Relaxed surfaces of Bi2OF4 (Cmcm)

Miller indices refer to the conventional cell with roughly a = 3.8 Å, b = 27.2 Å, c = 3.8 Å. A slab's termination, or an adsorbate's site, needn't be the most stable one. Unless it was free, the lattice is the bulk crystal's, which may come from another functional.

A (010) slab (4 Bi, 8 F and 2 O atoms), relaxed in r2SCAN+rVV10:
14
Lattice="3.9964 0 0 0 4.0289 0 0 0 25.5809" pbc="T T F"
F 0.999 0 7.286
F 2.997 2.014 7.313
Bi 2.997 0 8.311
F 0.999 0 9.937
F 2.997 2.014 9.954
Bi 0.999 2.014 11.566
O 0.999 0 12.78
O 2.997 2.014 12.801
Bi 2.997 0 14.015
F 0.999 0 15.627
F 2.997 2.014 15.644
Bi 0.999 2.014 17.27
F 0.999 0 18.268
F 2.997 2.014 18.295

A (010) slab (8 Bi, 16 F and 4 O atoms), relaxed in r2SCAN+rVV10 with the first 16 atoms held:
28
Lattice="3.9964 0 0 0 4.0289 0 0 0 38.2785" pbc="T T F"
O 0.999 0 12.751
O 2.997 2.014 12.83
Bi 2.997 0 14.015
F 0.999 0 15.563
F 2.997 2.014 15.714
Bi 0.999 2.014 17.274
F 0.999 0 18.172
F 2.997 2.014 18.351
F 0.999 2.014 19.928
F 2.997 0 20.106
Bi 2.997 2.014 21.005
F 0.999 2.014 22.565
F 2.997 0 22.716
Bi 0.999 0 24.264
O 0.999 2.014 25.449
O 2.997 0 25.528
F 0.999 0 7.279
F 2.997 2.014 7.316
Bi 2.997 0 8.309
F 0.999 0 9.921
F 2.997 2.014 9.967
Bi 0.999 2.014 11.566
Bi 2.997 2.014 26.713
F 0.999 2.014 28.311
F 2.997 0 28.358
Bi 0.999 0 29.97
F 2.997 0 31
F 0.999 2.014 30.962
